Relaxed crystal structures

YCo2 (P63/mmc), relaxed in PBE:
{"group": "P6_3/mmc", "cell": {"a": 5.04, "c": 8.452}, "sites": [["Y", "4f", "1/3", "2/3", 0.0645], ["Co", "2a", 0, 0, 0], ["Co", "6h", 0.8345, 0.669, 0.25]]}

ZrMn2 (P63/mmc), relaxed in PBE:
{"group": "P6_3/mmc", "cell": {"a": 4.922, "c": 8.218}, "sites": [["Zr", "4f", "1/3", "2/3", 0.0638], ["Mn", "2a", 0, 0, 0], ["Mn", "6h", 0.8303, 0.6606, 0.25]]}

Mg2Co3Cu (P63/mmc), relaxed in PBE:
{"group": "P6_3/mmc", "cell": {"a": 4.798, "c": 8.186}, "sites": [["Mg", "4f", "1/3", "2/3", 0.0658], ["Cu", "2a", 0, 0, 0], ["Co", "6h", 0.8302, 0.6604, 0.25]]}

LaCo2 (Cmcm), relaxed in PBE:
{"group": "Cmcm", "cell": {"a": 4.95, "b": 9.271, "c": 8.65}, "sites": [["La", "8f", 0, 0.3356, 0.0677], ["Co", "4a", 0, 0, 0], ["Co", "4c", 0, 0.8363, 0.25], ["Co", "8g", 0.2449, 0.0816, 0.25]]}

Zr2FeCo3 (P63/mmc), relaxed in PBE:
{"group": "P6_3/mmc", "cell": {"a": 4.974, "c": 7.826}, "sites": [["Zr", "4f", "1/3", "2/3", 0.061], ["Fe", "2a", 0, 0, 0], ["Co", "6h", 0.832, 0.664, 0.25]]}

ScCo2 (P63/mmc), relaxed in PBE:
{"group": "P6_3/mmc", "cell": {"a": 4.849, "c": 8.041}, "sites": [["Sc", "4f", "1/3", "2/3", 0.0649], ["Co", "2a", 0, 0, 0], ["Co", "6h", 0.8311, 0.6622, 0.25]]}
